Relaxed structures from a DFT study of a vacancy of W in free-standing monolayer WSe2 (2H) under 2% biaxial tension

They can include metastable forms and reference structures, such as a clean host or a free molecule. Learned potentials proposed many of the starting structures, and made any amorphous part.

A slab (Se72W35, charge +1, net moment 3 μB), relaxed in r2SCAN+rVV10:
107
Lattice="20.191 0 0 -10.0955 17.4859 0 0 0 19" pbc="T T F"
Se -1.69 4.939 7.831
Se 1.691 4.939 7.831
Se -6.692 13.566 7.845
Se 6.693 13.565 7.845
Se -4.994 16.484 7.834
Se 4.995 16.485 7.834
Se 3.325 1.925 7.885
Se 6.727 1.943 7.855
Se 10.095 1.943 7.853
Se 13.463 1.943 7.854
Se 16.866 1.927 7.883
Se 0.001 2.045 7.929
Se 5.05 4.85 7.858
Se 8.412 4.853 7.858
Se 11.778 4.853 7.858
Se 15.142 4.851 7.857
Se -3.373 7.788 7.854
Se 0 7.802 7.855
Se 3.373 7.787 7.855
Se 6.734 7.765 7.854
Se 10.096 7.762 7.856
Se 13.457 7.765 7.854
Se -5.041 10.675 7.852
Se -1.681 10.691 7.852
Se 1.681 10.691 7.852
Se 5.041 10.674 7.852
Se 8.412 10.672 7.857
Se 11.78 10.672 7.857
Se -3.349 13.588 7.854
Se 0 13.597 7.851
Se 3.349 13.588 7.854
Se 10.097 13.591 7.859
Se -8.382 16.49 7.947
Se -1.673 16.512 7.856
Se 1.672 16.512 7.856
Se 8.383 16.49 7.945
W 6.742 0 9.5
W 10.096 0.004 9.499
W 13.449 0 9.499
W 5.042 2.905 9.501
W 8.413 2.908 9.5
W 11.779 2.908 9.499
W 15.15 2.905 9.499
W -1.679 3.05 9.499
W 1.678 3.052 9.5
W -3.375 5.848 9.5
W 3.375 5.848 9.5
W 6.728 5.826 9.5
W 10.096 5.823 9.5
W 13.463 5.826 9.5
W 0.001 5.863 9.5
W 5.055 8.741 9.5
W 8.413 8.732 9.5
W 11.778 8.732 9.5
W 15.136 8.741 9.5
W -1.687 8.759 9.5
W 1.688 8.759 9.5
W -6.717 11.634 9.5
W -3.361 11.649 9.5
W 3.361 11.649 9.5
W 6.718 11.633 9.5
W 10.095 11.647 9.5
W 0 11.659 9.499
W -8.366 14.499 9.5
W 8.366 14.5 9.498
W -5.024 14.56 9.5
W -1.673 14.566 9.5
W 1.674 14.566 9.499
W 5.025 14.559 9.499
W -6.648 17.408 9.501
W 6.65 17.41 9.499
Se 8.385 16.493 11.048
Se 3.325 1.926 11.116
Se 6.728 1.942 11.145
Se 10.096 1.943 11.146
Se 13.463 1.943 11.144
Se 16.865 1.926 11.115
Se 0.001 2.047 11.072
Se 5.05 4.851 11.143
Se 8.413 4.853 11.142
Se 11.779 4.853 11.142
Se 15.142 4.85 11.142
Se -3.372 7.788 11.145
Se 0 7.802 11.144
Se 3.373 7.788 11.145
Se 6.734 7.765 11.146
Se 10.096 7.762 11.144
Se 13.458 7.765 11.146
Se -5.041 10.675 11.148
Se -1.68 10.691 11.147
Se 1.681 10.691 11.147
Se 5.041 10.675 11.148
Se 8.411 10.672 11.143
Se 11.78 10.673 11.143
Se -3.348 13.588 11.145
Se 0.001 13.597 11.147
Se 3.349 13.588 11.145
Se 10.095 13.592 11.139
Se -8.382 16.491 11.052
Se -1.672 16.512 11.143
Se 1.673 16.512 11.142
Se -1.69 4.938 11.168
Se 1.69 4.939 11.169
Se -6.692 13.566 11.155
Se 6.693 13.566 11.154
Se -4.994 16.484 11.166
Se 4.995 16.485 11.163

A slab (Se72W35, charge +1, net moment 1 μB), relaxed in r2SCAN+rVV10:
107
Lattice="20.191 0 0 -10.0955 17.4859 0 0 0 19" pbc="T T F"
Se 13.47 1.95 7.847
Se 5.031 10.666 7.849
Se 8.409 10.673 7.841
Se 11.78 10.676 7.843
Se 6.647 13.521 7.811
Se -6.669 13.563 7.821
Se -0.007 13.595 7.848
Se 3.334 13.582 7.839
Se 10.108 13.619 7.833
Se 8.301 16.393 7.804
Se -4.99 16.497 7.841
Se 1.663 16.511 7.843
Se 5 16.49 7.827
Se 3.319 1.935 7.927
Se 10.097 1.95 7.852
Se 16.872 1.918 7.885
Se 6.723 1.951 7.871
Se -1.686 4.929 7.867
Se 1.686 4.901 7.874
Se 5.051 4.851 7.867
Se 8.415 4.855 7.86
Se 11.784 4.857 7.857
Se 15.153 4.854 7.863
Se -3.366 7.782 7.863
Se -0.001 7.792 7.864
Se 3.368 7.783 7.859
Se 6.733 7.764 7.854
Se 10.099 7.765 7.853
Se 13.464 7.763 7.854
Se -5.037 10.671 7.851
Se -1.681 10.686 7.854
Se 1.673 10.685 7.852
Se -3.348 13.592 7.856
Se -8.354 16.506 7.945
Se -1.675 16.517 7.855
Se -0.014 1.99 7.966
W 8.305 14.537 9.408
W 6.748 0.001 9.509
W 10.096 0.006 9.495
W 13.436 0 9.481
W 5.043 2.917 9.524
W 8.42 2.913 9.504
W 11.784 2.911 9.496
W 15.159 2.905 9.5
W -1.65 3.004 9.499
W 6.734 5.829 9.505
W 10.1 5.827 9.499
W 13.467 5.826 9.503
W -3.376 5.85 9.517
W 0.005 5.869 9.523
W 3.385 5.854 9.509
W 5.053 8.74 9.5
W 8.415 8.741 9.494
W 11.783 8.739 9.494
W 15.138 8.74 9.503
W -1.685 8.757 9.508
W 1.684 8.757 9.505
W -6.722 11.643 9.488
W -3.36 11.649 9.499
W 3.353 11.65 9.494
W 6.718 11.627 9.49
W -0.004 11.66 9.499
W 10.091 11.661 9.473
W -8.314 14.513 9.478
W 5.014 14.547 9.476
W -5.031 14.563 9.498
W -1.673 14.571 9.499
W 1.669 14.567 9.491
W -6.628 17.43 9.517
W 6.668 17.412 9.505
W 1.66 3.027 9.585
Se -8.382 16.475 11.042
Se 8.36 16.506 11.035
Se 10.105 1.945 11.144
Se 13.468 1.936 11.136
Se 16.869 1.918 11.119
Se 8.421 4.858 11.145
Se 11.782 4.853 11.142
Se 6.739 7.774 11.145
Se 10.1 7.772 11.138
Se 13.456 7.768 11.146
Se -5.046 10.679 11.142
Se 1.678 10.695 11.147
Se 5.039 10.679 11.141
Se 8.421 10.688 11.132
Se 11.768 10.69 11.126
Se -3.349 13.591 11.142
Se 0.001 13.6 11.145
Se 3.347 13.591 11.135
Se 6.696 13.578 11.123
Se 10.08 13.648 11.068
Se -1.664 16.513 11.146
Se 1.673 16.511 11.135
Se 4.98 16.482 11.132
Se 3.355 1.923 11.162
Se 6.741 1.947 11.154
Se 0.049 2.103 11.196
Se 15.143 4.847 11.151
Se -1.685 4.913 11.173
Se 5.058 4.866 11.158
Se 1.709 4.966 11.189
Se -3.372 7.791 11.155
Se 0 7.808 11.16
Se 3.374 7.796 11.151
Se -1.682 10.695 11.15
Se -6.686 13.562 11.154
Se -4.984 16.481 11.175

A slab (Se72W35, charge +1, net moment 3 μB), relaxed in r2SCAN+rVV10:
107
Lattice="20.191 0 0 -10.0955 17.4859 0 0 0 19" pbc="T T F"
Se -1.683 4.937 7.83
Se 1.699 4.938 7.838
Se 6.668 13.544 7.842
Se -6.695 13.563 7.815
Se -4.998 16.501 7.814
Se 4.978 16.475 7.833
Se 6.752 1.947 7.861
Se 10.109 1.944 7.853
Se 13.475 1.941 7.858
Se 16.879 1.912 7.893
Se 0.013 2.047 7.935
Se 3.377 1.982 7.851
Se 15.152 4.846 7.858
Se 5.067 4.873 7.856
Se 8.427 4.857 7.856
Se 11.79 4.85 7.859
Se -3.368 7.785 7.857
Se 0.001 7.803 7.856
Se 3.373 7.793 7.851
Se 6.738 7.767 7.854
Se 10.103 7.76 7.857
Se 13.466 7.759 7.853
Se -5.043 10.673 7.853
Se -1.685 10.694 7.851
Se 1.674 10.691 7.854
Se 5.033 10.668 7.852
Se 8.408 10.661 7.858
Se 11.784 10.665 7.862
Se -3.365 13.6 7.87
Se -0.008 13.598 7.852
Se 3.338 13.583 7.857
Se 10.067 13.57 7.853
Se -1.668 16.516 7.853
Se 1.67 16.51 7.858
Se 8.329 16.45 7.937
Se -8.583 16.612 8.303
W 3.569 0.049 9.499
W 10.097 0.005 9.501
W 5.064 2.931 9.499
W 8.434 2.916 9.5
W 11.79 2.906 9.501
W 15.161 2.904 9.502
W 1.732 3.04 9.5
W -1.655 3.055 9.501
W -3.368 5.843 9.501
W 6.745 5.833 9.5
W 10.107 5.822 9.501
W 13.474 5.822 9.501
W 0.002 5.867 9.5
W 3.384 5.864 9.5
W 5.053 8.739 9.5
W 8.416 8.727 9.501
W 11.787 8.724 9.501
W 15.139 8.739 9.501
W -1.685 8.762 9.5
W 1.688 8.758 9.5
W -6.714 11.648 9.501
W -3.366 11.645 9.5
W 3.354 11.644 9.501
W 6.709 11.621 9.502
W 10.089 11.634 9.502
W -0.008 11.661 9.501
W 11.837 14.37 9.501
W 5.015 14.55 9.503
W 8.328 14.465 9.503
W -5.069 14.583 9.5
W -1.673 14.578 9.5
W 1.664 14.564 9.502
W 6.622 17.392 9.504
W -3.349 17.476 9.5
W 3.35 17.481 9.502
Se -8.581 16.612 10.699
Se 6.751 1.947 11.138
Se 10.108 1.944 11.148
Se 13.474 1.941 11.146
Se 16.879 1.913 11.112
Se 0.014 2.047 11.067
Se 3.377 1.982 11.148
Se 15.152 4.846 11.146
Se 5.066 4.872 11.143
Se 8.427 4.856 11.144
Se 11.79 4.85 11.143
Se -3.368 7.785 11.144
Se 0.002 7.803 11.145
Se 3.373 7.792 11.149
Se 6.737 7.766 11.147
Se 10.103 7.759 11.145
Se 13.466 7.759 11.149
Se -5.042 10.673 11.148
Se -1.685 10.694 11.15
Se 1.673 10.69 11.148
Se 8.409 10.661 11.145
Se 11.785 10.665 11.14
Se -3.366 13.6 11.13
Se 3.337 13.582 11.147
Se 8.328 16.449 11.071
Se -1.669 16.516 11.148
Se 1.669 16.51 11.145
Se -1.682 4.937 11.172
Se 1.7 4.938 11.162
Se 5.033 10.667 11.151
Se 6.668 13.543 11.164
Se -6.694 13.564 11.186
Se -0.009 13.598 11.15
Se 10.069 13.57 11.151
Se -4.998 16.501 11.186
Se 4.977 16.474 11.174

A slab (Se72W35, charge +1, net moment 5 μB), relaxed in r2SCAN+rVV10:
107
Lattice="20.191 0 0 -10.0955 17.4859 0 0 0 19" pbc="T T F"
Se -1.695 4.944 7.826
Se 1.699 4.943 7.828
Se -6.67 13.549 7.83
Se 6.664 13.543 7.829
Se -4.974 16.487 7.829
Se 4.967 16.481 7.827
Se 3.37 1.943 7.865
Se 6.743 1.948 7.856
Se 10.098 1.947 7.851
Se 13.455 1.948 7.856
Se 16.839 1.935 7.874
Se 5.059 4.866 7.855
Se 8.418 4.859 7.855
Se 11.777 4.858 7.857
Se 15.136 4.86 7.857
Se -3.373 7.788 7.854
Se 0 7.801 7.856
Se 3.373 7.791 7.85
Se 6.735 7.769 7.853
Se 10.097 7.767 7.856
Se 13.458 7.768 7.853
Se -5.038 10.671 7.853
Se -1.68 10.689 7.851
Se 1.677 10.689 7.851
Se 5.035 10.669 7.851
Se 8.411 10.672 7.857
Se 11.779 10.672 7.858
Se -3.344 13.587 7.858
Se -0.002 13.596 7.851
Se 3.34 13.585 7.856
Se 10.097 13.596 7.867
Se -1.665 16.513 7.851
Se 1.664 16.513 7.853
Se 0.005 2.015 8.029
Se -8.363 16.485 8.027
Se 8.351 16.472 8.029
W 10.094 0.007 9.499
W 13.433 -0.001 9.5
W 5.058 2.922 9.498
W 8.422 2.916 9.499
W 11.775 2.913 9.5
W 15.14 2.916 9.5
W -1.722 3.073 9.5
W 1.743 3.067 9.498
W 6.737 5.832 9.499
W 10.096 5.828 9.5
W 13.46 5.832 9.5
W -3.378 5.853 9.5
W 0 5.862 9.499
W 3.38 5.86 9.498
W 5.052 8.74 9.499
W 8.413 8.735 9.5
W 11.781 8.734 9.501
W 15.136 8.74 9.501
W -1.688 8.758 9.5
W 1.689 8.757 9.499
W -6.713 11.633 9.501
W -3.358 11.645 9.5
W 3.356 11.644 9.5
W 6.71 11.628 9.5
W 10.094 11.645 9.501
W -0.002 11.658 9.5
W 8.311 14.442 9.501
W -8.316 14.451 9.5
W -5.025 14.558 9.5
W -1.668 14.571 9.499
W 1.667 14.568 9.5
W 5.018 14.554 9.5
W 6.573 17.44 9.501
W -6.578 17.462 9.499
W -3.336 17.483 9.499
Se 0.005 2.017 10.972
Se -8.363 16.486 10.971
Se 8.352 16.473 10.971
Se 3.37 1.944 11.132
Se 6.742 1.949 11.141
Se 10.097 1.947 11.147
Se 13.454 1.948 11.144
Se 16.839 1.935 11.127
Se 5.059 4.866 11.142
Se 8.417 4.858 11.143
Se 11.777 4.857 11.142
Se 15.136 4.86 11.144
Se -3.373 7.788 11.147
Se 0.001 7.801 11.143
Se 3.373 7.79 11.148
Se 6.734 7.768 11.146
Se 10.096 7.766 11.144
Se 13.458 7.767 11.148
Se -5.038 10.671 11.149
Se -1.68 10.689 11.149
Se 1.677 10.689 11.148
Se 5.035 10.669 11.148
Se 8.411 10.671 11.144
Se 11.779 10.672 11.143
Se -3.344 13.588 11.142
Se -0.002 13.596 11.148
Se 3.339 13.584 11.143
Se 10.097 13.596 11.134
Se -1.665 16.513 11.147
Se 1.664 16.513 11.146
Se -1.694 4.944 11.174
Se 1.699 4.942 11.17
Se -6.67 13.55 11.171
Se 6.664 13.542 11.171
Se -4.974 16.488 11.169
Se 4.966 16.481 11.174

A slab (Se72W35, charge +1, net moment 1 μB), relaxed in HSE06:
107
Lattice="20.1177 0 0 -10.0589 17.4225 0 0 0 19" pbc="T T F"
Se 13.421 1.943 7.849
Se 8.376 10.632 7.842
Se 11.737 10.634 7.846
Se -6.634 13.507 7.815
Se -0.007 13.545 7.849
Se 3.318 13.53 7.84
Se 6.614 13.467 7.809
Se 10.073 13.568 7.837
Se 8.256 16.324 7.802
Se -4.963 16.432 7.839
Se 4.976 16.427 7.825
Se 1.655 16.451 7.844
Se 3.303 1.927 7.94
Se 6.698 1.943 7.877
Se 10.06 1.942 7.854
Se 16.81 1.91 7.89
Se 5.031 4.832 7.87
Se 8.384 4.837 7.864
Se 11.741 4.839 7.86
Se 15.098 4.837 7.867
Se -1.682 4.923 7.868
Se 1.677 4.885 7.878
Se 6.708 7.735 7.857
Se 10.062 7.736 7.856
Se 13.415 7.733 7.857
Se -3.355 7.754 7.868
Se -0.002 7.767 7.867
Se 3.355 7.755 7.862
Se -5.018 10.629 7.854
Se -1.675 10.646 7.856
Se 1.666 10.646 7.854
Se 5.011 10.625 7.851
Se -3.333 13.54 7.86
Se -1.668 16.457 7.858
Se -0.023 2.001 7.966
Se -8.322 16.445 7.977
W 8.261 14.481 9.403
W 10.059 0.006 9.494
W 5.027 2.91 9.527
W 8.39 2.902 9.504
W 11.741 2.9 9.495
W 15.1 2.896 9.499
W -1.645 3.009 9.494
W -3.364 5.831 9.518
W 3.372 5.835 9.509
W 6.708 5.807 9.505
W 10.063 5.805 9.499
W 13.418 5.804 9.503
W 0.004 5.854 9.523
W -1.679 8.727 9.508
W 1.677 8.727 9.505
W 5.033 8.709 9.499
W 8.383 8.709 9.493
W 11.74 8.706 9.493
W 15.082 8.708 9.503
W -6.695 11.602 9.487
W -3.347 11.604 9.498
W -0.005 11.617 9.499
W 3.339 11.606 9.492
W 6.691 11.584 9.489
W 10.051 11.614 9.471
W -8.265 14.437 9.477
W -5.012 14.509 9.498
W -1.664 14.518 9.498
W 1.661 14.513 9.489
W 4.991 14.492 9.474
W 6.63 17.342 9.506
W -6.576 17.36 9.52
W -3.336 17.419 9.51
W 3.327 17.42 9.479
W 1.649 3.028 9.594
Se -8.348 16.409 11.015
Se 8.312 16.442 11.034
Se 10.069 1.937 11.141
Se 13.418 1.928 11.13
Se 16.809 1.91 11.109
Se 8.39 4.84 11.142
Se 11.738 4.835 11.137
Se 15.086 4.828 11.148
Se 6.714 7.745 11.141
Se 10.062 7.743 11.134
Se 13.406 7.739 11.143
Se 3.362 7.769 11.147
Se -5.028 10.638 11.138
Se 5.019 10.639 11.136
Se 8.389 10.648 11.128
Se -1.676 10.656 11.147
Se 1.671 10.656 11.143
Se 11.724 10.65 11.12
Se -3.334 13.539 11.136
Se 0.001 13.55 11.141
Se 3.331 13.54 11.13
Se 6.667 13.528 11.12
Se 10.041 13.599 11.057
Se 4.953 16.417 11.13
Se -1.655 16.453 11.143
Se 1.666 16.451 11.129
Se 3.344 1.914 11.16
Se 6.718 1.939 11.151
Se 0.05 2.113 11.198
Se -1.679 4.9 11.172
Se 5.039 4.851 11.156
Se 1.703 4.96 11.189
Se -3.361 7.764 11.153
Se 0 7.783 11.157
Se -6.653 13.505 11.158
Se -4.956 16.414 11.181

A slab (Se72W35, charge +1, net moment 3 μB), relaxed in HSE06:
107
Lattice="20.1177 0 0 -10.0589 17.4225 0 0 0 19" pbc="T T F"
Se -1.683 4.929 7.833
Se 1.683 4.929 7.831
Se -6.668 13.517 7.847
Se 6.668 13.517 7.847
Se -4.975 16.424 7.834
Se 4.976 16.425 7.836
Se 3.311 1.92 7.891
Se 6.703 1.937 7.858
Se 10.059 1.937 7.857
Se 13.415 1.937 7.859
Se 16.806 1.92 7.892
Se -0.001 2.048 7.93
Se 5.03 4.835 7.86
Se 8.382 4.836 7.861
Se 11.736 4.836 7.862
Se 15.088 4.835 7.862
Se 6.708 7.737 7.857
Se 10.059 7.734 7.859
Se 13.41 7.737 7.858
Se -3.361 7.763 7.859
Se 0 7.779 7.859
Se 3.36 7.763 7.858
Se -5.022 10.638 7.855
Se 5.022 10.638 7.854
Se 8.379 10.632 7.861
Se 11.739 10.632 7.861
Se -1.675 10.655 7.856
Se 1.674 10.656 7.855
Se -3.338 13.54 7.859
Se 0 13.55 7.855
Se 3.338 13.54 7.859
Se 10.059 13.534 7.862
Se -1.667 16.453 7.86
Se 1.667 16.453 7.86
Se -8.355 16.431 7.954
Se 8.355 16.431 7.956
W 6.715 0 9.499
W 10.059 0.006 9.5
W 13.402 0 9.501
W 5.025 2.898 9.499
W 8.382 2.898 9.499
W 11.736 2.898 9.5
W 15.092 2.898 9.501
W -1.668 3.053 9.5
W 1.667 3.053 9.5
W -3.361 5.83 9.501
W 0 5.848 9.5
W 3.361 5.831 9.499
W 6.703 5.806 9.499
W 10.059 5.802 9.5
W 13.415 5.806 9.5
W -1.682 8.73 9.5
W 1.681 8.73 9.5
W 5.036 8.712 9.499
W 8.382 8.699 9.499
W 11.736 8.699 9.5
W 15.082 8.712 9.5
W -6.691 11.593 9.5
W -3.349 11.608 9.5
W 0 11.62 9.5
W 3.349 11.608 9.5
W 6.691 11.593 9.5
W 10.059 11.6 9.5
W -8.337 14.438 9.5
W 8.338 14.438 9.5
W -5.007 14.51 9.5
W -1.667 14.515 9.5
W 1.667 14.515 9.5
W 5.007 14.51 9.5
W -6.619 17.341 9.5
W 6.62 17.341 9.501
Se -8.354 16.432 11.044
Se 8.357 16.433 11.043
Se 3.312 1.92 11.108
Se 6.702 1.937 11.14
Se 10.058 1.938 11.142
Se 13.414 1.937 11.142
Se 16.806 1.92 11.11
Se 0.001 2.05 11.072
Se 5.03 4.835 11.138
Se 8.381 4.836 11.137
Se 11.736 4.836 11.138
Se 15.087 4.835 11.14
Se 6.708 7.737 11.142
Se 10.059 7.734 11.141
Se 13.409 7.737 11.143
Se -3.361 7.763 11.142
Se 0 7.779 11.141
Se 3.361 7.763 11.141
Se -5.022 10.638 11.145
Se 5.022 10.637 11.145
Se 8.379 10.632 11.139
Se 11.739 10.632 11.139
Se -1.674 10.655 11.145
Se 1.674 10.655 11.144
Se -3.337 13.54 11.141
Se 0 13.55 11.145
Se 3.337 13.54 11.141
Se 10.06 13.535 11.137
Se -1.667 16.454 11.139
Se 1.666 16.453 11.14
Se -1.683 4.929 11.169
Se 1.684 4.93 11.168
Se -6.668 13.517 11.153
Se 6.668 13.517 11.153
Se -4.974 16.424 11.165
Se 4.975 16.424 11.166

A slab (Se72W35, charge +1, net moment 1 μB), relaxed in HSE06:
107
Lattice="20.1177 0 0 -10.0589 17.4225 0 0 0 19" pbc="T T F"
Se -1.683 4.932 7.83
Se 1.683 4.932 7.83
Se -6.66 13.514 7.845
Se 6.66 13.513 7.845
Se -4.963 16.421 7.83
Se 4.963 16.421 7.831
Se 3.307 1.92 7.896
Se 6.704 1.936 7.858
Se 10.059 1.937 7.858
Se 13.413 1.936 7.859
Se 16.809 1.921 7.895
Se 0 2.054 7.928
Se 5.031 4.834 7.861
Se 8.382 4.836 7.862
Se 11.736 4.836 7.862
Se 15.087 4.834 7.862
Se 6.709 7.737 7.858
Se 10.059 7.735 7.86
Se 13.409 7.737 7.858
Se -3.361 7.762 7.859
Se 0 7.779 7.859
Se 3.361 7.762 7.859
Se -5.022 10.636 7.856
Se 5.022 10.636 7.855
Se 8.38 10.633 7.86
Se 11.738 10.633 7.861
Se -1.674 10.654 7.856
Se 1.674 10.654 7.856
Se -3.334 13.537 7.859
Se 0 13.547 7.855
Se 3.333 13.537 7.859
Se 10.06 13.543 7.865
Se -1.664 16.452 7.861
Se 1.664 16.452 7.86
Se -8.336 16.43 7.956
Se 8.336 16.43 7.955
W 6.72 -0.001 9.5
W 10.059 0.005 9.501
W 13.397 -0.001 9.5
W 5.028 2.897 9.5
W 8.382 2.898 9.501
W 11.736 2.898 9.501
W 15.09 2.897 9.5
W -1.667 3.06 9.499
W 1.665 3.062 9.5
W -3.361 5.83 9.5
W 0 5.848 9.5
W 3.361 5.83 9.5
W 6.704 5.806 9.5
W 10.059 5.803 9.501
W 13.414 5.806 9.501
W -1.682 8.73 9.501
W 1.682 8.73 9.501
W 5.037 8.711 9.5
W 8.382 8.701 9.5
W 11.736 8.701 9.5
W 15.081 8.711 9.501
W -6.692 11.593 9.5
W -3.347 11.606 9.501
W 0 11.618 9.501
W 3.348 11.606 9.5
W 6.692 11.592 9.5
W 10.059 11.603 9.499
W -8.322 14.439 9.498
W 8.323 14.439 9.498
W -5.002 14.508 9.5
W -1.665 14.513 9.501
W 1.666 14.513 9.501
W 5.001 14.508 9.5
W -6.603 17.33 9.5
W 6.604 17.332 9.499
Se -8.334 16.43 11.042
Se 8.339 16.431 11.039
Se 3.308 1.92 11.104
Se 6.703 1.936 11.142
Se 10.059 1.937 11.143
Se 13.414 1.936 11.142
Se 16.81 1.92 11.105
Se 0.001 2.057 11.072
Se 5.031 4.834 11.139
Se 8.382 4.836 11.139
Se 11.736 4.836 11.139
Se 15.087 4.834 11.139
Se 6.709 7.737 11.143
Se 10.059 7.735 11.141
Se 13.409 7.737 11.143
Se -3.361 7.762 11.142
Se 0 7.779 11.142
Se 3.361 7.762 11.142
Se -5.022 10.636 11.145
Se 5.022 10.636 11.145
Se 8.38 10.634 11.139
Se 11.737 10.634 11.139
Se -1.674 10.653 11.146
Se 1.674 10.653 11.146
Se -3.334 13.537 11.142
Se 0 13.548 11.146
Se 3.334 13.537 11.142
Se 10.06 13.544 11.132
Se -1.664 16.452 11.141
Se 1.664 16.452 11.141
Se -1.683 4.931 11.169
Se 1.683 4.933 11.17
Se -6.661 13.515 11.154
Se 6.661 13.514 11.153
Se -4.963 16.421 11.17
Se 4.964 16.421 11.169

A slab (Se72W35, net moment 2 μB), relaxed in HSE06:
107
Lattice="20.1177 0 0 -10.0589 17.4225 0 0 0 19" pbc="T T F"
Se 10.057 1.933 7.85
Se 13.431 1.932 7.847
Se -1.686 4.956 7.844
Se 10.06 7.721 7.849
Se -0.001 7.796 7.849
Se 3.358 7.772 7.849
Se -5.022 10.637 7.846
Se 5.021 10.636 7.841
Se 8.377 10.617 7.846
Se 11.742 10.618 7.849
Se -1.677 10.664 7.848
Se 1.673 10.664 7.846
Se -6.671 13.509 7.836
Se 3.339 13.542 7.841
Se 6.668 13.5 7.827
Se 10.062 13.51 7.84
Se -0.003 13.556 7.844
Se -5.005 16.428 7.841
Se 5.001 16.424 7.825
Se 1.67 16.453 7.846
Se 3.269 1.91 7.918
Se 6.682 1.932 7.86
Se 16.838 1.909 7.882
Se -0.009 2.117 7.882
Se 5.019 4.824 7.858
Se 8.377 4.825 7.855
Se 11.741 4.827 7.853
Se 15.1 4.83 7.854
Se 1.682 4.933 7.853
Se 6.704 7.726 7.85
Se 13.415 7.727 7.852
Se -3.359 7.773 7.852
Se -3.344 13.545 7.85
Se -8.387 16.406 7.927
Se 8.359 16.369 7.864
Se -1.677 16.455 7.853
W 10.059 0.001 9.488
W 5.005 2.892 9.505
W 8.376 2.89 9.493
W 11.744 2.89 9.488
W 15.114 2.889 9.486
W -1.63 3.049 9.481
W 1.629 3.054 9.537
W 6.698 5.794 9.493
W 10.059 5.791 9.49
W 13.421 5.794 9.491
W -3.368 5.85 9.497
W 0.001 5.886 9.5
W 3.369 5.852 9.495
W -1.68 8.743 9.494
W 1.679 8.743 9.492
W 5.034 8.716 9.489
W 8.382 8.688 9.488
W 11.737 8.688 9.489
W 15.083 8.715 9.493
W -3.353 11.613 9.491
W -0.001 11.629 9.489
W 3.351 11.614 9.486
W 6.692 11.584 9.484
W 10.058 11.583 9.483
W 13.425 11.586 9.488
W 8.346 14.433 9.465
W 11.771 14.425 9.484
W -5.016 14.505 9.492
W -1.672 14.517 9.49
W 1.671 14.516 9.485
W 5.013 14.502 9.478
W -6.674 17.322 9.506
W 6.686 17.319 9.479
W -3.355 17.417 9.495
W 3.352 17.417 9.481
Se 8.399 16.419 11.029
Se 3.29 1.906 11.117
Se 6.692 1.93 11.135
Se 10.062 1.931 11.129
Se 13.433 1.927 11.123
Se 16.843 1.903 11.081
Se 5.022 4.833 11.136
Se 8.38 4.827 11.128
Se 11.74 4.824 11.126
Se 15.097 4.823 11.13
Se -1.686 4.941 11.15
Se 6.705 7.731 11.129
Se 10.059 7.723 11.129
Se 13.412 7.728 11.131
Se -3.36 7.776 11.137
Se 0 7.803 11.142
Se 3.361 7.779 11.134
Se -5.025 10.64 11.136
Se 5.024 10.641 11.131
Se 8.378 10.622 11.124
Se 11.737 10.622 11.125
Se -1.675 10.668 11.135
Se 1.676 10.668 11.132
Se -6.678 13.51 11.14
Se -3.342 13.544 11.132
Se 3.345 13.546 11.125
Se 6.679 13.515 11.126
Se 10.052 13.519 11.114
Se 0.002 13.558 11.132
Se -8.388 16.398 11.057
Se 5.004 16.424 11.13
Se -1.67 16.453 11.129
Se 1.676 16.453 11.123
Se 0.015 2.165 11.175
Se 1.693 4.97 11.16
Se -4.997 16.419 11.154
